Relaxed point defects in YCo2Si3 (P-3m1)

Each is one defect in a periodic cell, named by the atoms that it adds and removes. Nearby atoms may have rearranged, and its site needn't be the most stable one. Unless it was free, the lattice is the bulk crystal's, which may come from another functional.

Ga in place of one Y atom (Co18GaSi27Y8), relaxed in r2SCAN:
54
Lattice="5.7517 -3.3207 -6.795 0 6.6415 -6.795 5.7517 3.3207 6.795" pbc="T T T"
Co 5.752 1.106 -10.904
Co 3.834 4.428 -10.904
Co 7.67 4.428 -10.904
Si 5.752 3.321 -10.101
Si 5.752 1.09 -8.636
Si 3.82 4.436 -8.636
Si 7.684 4.436 -8.636
Y 3.859 -0.043 -6.795
Y 5.752 3.321 -6.781
Y 1.892 3.364 -6.795
Si 5.752 -1.204 -4.941
Si 3.826 2.209 -4.941
Si 7.678 2.209 -4.941
Si 5.752 5.545 -4.941
Si 1.833 5.583 -4.941
Si 9.67 5.583 -4.941
Co 1.921 1.109 -4.148
Co 5.752 1.101 -4.147
Co 9.582 1.109 -4.148
Co 3.83 4.43 -4.147
Co 7.674 4.43 -4.147
Co 5.752 7.744 -4.148
Si 3.837 0.005 -3.398
Si 7.666 0.005 -3.398
Si 1.923 3.321 -3.398
Si 5.752 3.321 -3.398
Si 9.581 3.321 -3.398
Si 3.837 6.637 -3.398
Si 7.666 6.637 -3.398
Co 5.752 -1.103 -2.647
Co 3.83 2.211 -2.648
Co 7.674 2.211 -2.648
Co 1.921 5.532 -2.647
Co 5.752 5.54 -2.648
Co 9.582 5.532 -2.647
Si 1.833 1.058 -1.854
Si 5.752 1.097 -1.855
Si 9.67 1.058 -1.854
Si 3.826 4.433 -1.855
Si 7.678 4.433 -1.855
Si 5.752 7.846 -1.854
Ga 0 0 0
Y 3.785 0 0
Y 7.719 0 0
Y 1.892 3.278 0
Y 5.752 3.321 -0.014
Y 3.859 6.685 0
Si 3.82 2.205 1.841
Si 7.684 2.205 1.841
Si 5.752 5.552 1.841
Si 5.752 3.321 3.306
Co 3.834 2.213 4.109
Co 7.67 2.213 4.109
Co 5.752 5.535 4.109

Ga in place of one Co atom (Co17GaSi27Y9), relaxed in r2SCAN:
54
Lattice="5.7517 -3.3207 -6.795 0 6.6415 -6.795 5.7517 3.3207 6.795" pbc="T T T"
Co 3.812 4.414 -10.971
Co 7.692 4.414 -10.971
Co 5.752 1.107 -10.949
Si 5.752 3.346 -10.317
Si 5.752 1.084 -8.68
Si 3.743 4.375 -8.685
Si 7.76 4.375 -8.685
Ga 5.752 5.535 -8.207
Y 5.752 -3.298 -6.802
Y 3.854 -0.011 -6.802
Y 7.65 -0.011 -6.802
Y 5.752 3.173 -6.728
Si 3.796 2.21 -4.959
Si 7.708 2.21 -4.959
Si 1.894 5.503 -4.959
Si 5.752 5.535 -4.993
Si 9.609 5.503 -4.959
Si 5.752 -1.107 -4.886
Co 1.917 1.107 -4.154
Co 5.752 1.133 -4.176
Co 9.586 1.107 -4.154
Co 3.835 4.428 -4.169
Co 7.668 4.428 -4.169
Co 5.752 7.748 -4.169
Si 3.857 -0.013 -3.522
Si 7.647 -0.013 -3.522
Si 1.917 3.321 -3.411
Si 5.752 3.336 -3.448
Si 9.586 3.321 -3.411
Si 3.848 6.634 -3.448
Si 7.655 6.634 -3.448
Co 3.83 2.195 -2.679
Co 7.673 2.195 -2.679
Co 1.899 5.541 -2.679
Co 5.752 5.535 -2.686
Co 9.604 5.541 -2.679
Si 1.897 1.118 -1.885
Si 9.606 1.118 -1.885
Si 5.752 1.212 -1.89
Si 3.826 4.423 -1.881
Si 7.677 4.423 -1.881
Si 5.752 7.758 -1.881
Y 5.752 3.369 -0.006
Y 3.877 6.617 -0.006
Y 7.627 6.617 -0.006
Y 3.707 0.074 0.067
Y 7.797 0.074 0.067
Si 3.85 2.249 1.836
Si 7.653 2.249 1.836
Si 5.752 5.535 1.842
Si 5.752 3.321 3.384
Co 3.82 2.227 4.116
Co 7.683 2.227 4.116
Co 5.752 5.535 4.111

Ga in place of one Si atom (Co18GaSi26Y9), relaxed in r2SCAN:
54
Lattice="5.7517 -3.3207 -6.795 0 6.6415 -6.795 5.7517 3.3207 6.795" pbc="T T T"
Co 5.752 1.052 -10.959
Co 3.787 4.455 -10.959
Co 7.717 4.455 -10.959
Ga 5.752 3.321 -10.193
Si 5.752 1.097 -8.665
Si 3.826 4.432 -8.665
Si 7.677 4.432 -8.665
Y 5.752 3.321 -6.796
Si 5.752 -1.097 -4.925
Si 3.833 2.213 -4.938
Si 7.67 2.213 -4.938
Si 1.925 5.53 -4.925
Si 5.752 5.536 -4.938
Si 9.578 5.53 -4.925
Co 1.916 1.106 -4.141
Co 5.752 1.115 -4.149
Co 9.587 1.106 -4.141
Co 3.842 4.423 -4.149
Co 7.662 4.423 -4.149
Co 5.752 7.75 -4.141
Si 3.831 0.005 -3.398
Si 7.672 0.005 -3.398
Si 1.92 3.315 -3.398
Si 5.752 3.321 -3.405
Si 9.583 3.315 -3.398
Si 3.841 6.641 -3.398
Si 7.663 6.641 -3.398
Co 3.836 2.215 -2.654
Co 7.668 2.215 -2.654
Co 5.752 5.533 -2.654
Co 5.752 -1.052 -2.632
Co 1.965 5.507 -2.632
Co 9.538 5.507 -2.632
Si 1.918 1.108 -1.857
Si 5.752 1.119 -1.859
Si 9.585 1.108 -1.857
Si 3.845 4.422 -1.859
Si 7.658 4.422 -1.859
Si 5.752 7.747 -1.857
Y 0 0 0.001
Y 3.836 0.003 0
Y 7.667 0.003 0
Y 1.921 3.321 0
Y 5.752 3.321 0
Y 9.583 3.321 0
Y 3.836 6.638 0
Y 7.667 6.638 0
Si 3.845 2.22 1.859
Si 7.658 2.22 1.859
Si 5.752 5.522 1.859
Si 5.752 3.321 3.405
Co 3.842 2.218 4.149
Co 7.662 2.218 4.149
Co 5.752 5.526 4.149
